Relaxed crystal structures

RbCdF3 (Pm-3m), relaxed in HSE06:
{"group": "Pm-3m", "cell": {"a": 4.445}, "sites": [["Rb", "1a", 0, 0, 0], ["Cd", "1b", 0.5, 0.5, 0.5], ["F", "3c", 0, 0.5, 0.5]]}

CdZrF6 (Fm-3m), relaxed in HSE06:
{"group": "Fm-3m", "cell": {"a": 8.481}, "sites": [["Cd", "4a", 0, 0, 0], ["Zr", "4b", 0.5, 0.5, 0.5], ["F", "24e", 0.2633, 0, 0]]}

RbBiF6 (R-3), relaxed in HSE06:
{"group": "R-3", "cell": {"a": 7.921, "c": 8.118}, "sites": [["Bi", "3a", 0, 0, 0], ["Rb", "3b", 0, 0, 0.5], ["F", "18f", 0.0688, 0.2275, 0.146]]}

RbBiF6 (Fm-3m), relaxed in HSE06:
{"group": "Fm-3m", "cell": {"a": 9.628}, "sites": [["Bi", "4a", 0, 0, 0], ["Rb", "4b", 0.5, 0.5, 0.5], ["F", "24e", 0.2067, 0, 0]]}

RbTaF6 (Fm-3m), relaxed in HSE06:
{"group": "Fm-3m", "cell": {"a": 9.487}, "sites": [["Ta", "4a", 0, 0, 0], ["Rb", "4b", 0.5, 0.5, 0.5], ["F", "24e", 0.2007, 0, 0]]}

RbTaF6 (R-3), relaxed in HSE06:
{"group": "R-3", "cell": {"a": 7.832, "c": 8.107}, "sites": [["Ta", "3a", 0, 0, 0], ["Rb", "3b", 0, 0, 0.5], ["F", "18f", 0.0841, 0.2246, 0.1382]]}

RbNbF6 (Fm-3m), relaxed in HSE06:
{"group": "Fm-3m", "cell": {"a": 9.475}, "sites": [["Nb", "4a", 0, 0, 0], ["Rb", "4b", 0.5, 0.5, 0.5], ["F", "24e", 0.2001, 0, 0]]}

RbF3 (R-3m), relaxed in HSE06:
{"group": "R-3m", "cell": {"a": 4.608, "c": 16.261}, "sites": [["Rb", "3a", 0, 0, 0], ["F", "3b", 0, 0, 0.5], ["F", "6c", 0, 0, 0.3965]]}

Rb2ZrF6 (P-3m1), relaxed in HSE06:
{"group": "P-3m1", "cell": {"a": 6.211, "c": 4.876}, "sites": [["Zr", "1a", 0, 0, 0], ["Rb", "2d", "1/3", "2/3", 0.6867], ["F", "6i", 0.1564, 0.8436, 0.2258]]}

RbF2 (I4/mmm), relaxed in HSE06:
{"group": "I4/mmm", "cell": {"a": 3.941, "c": 17.361}, "sites": [["Rb", "4e", 0, 0, 0.3364], ["F", "4e", 0, 0, 0.0415], ["F", "4e", 0, 0, 0.1761]]}
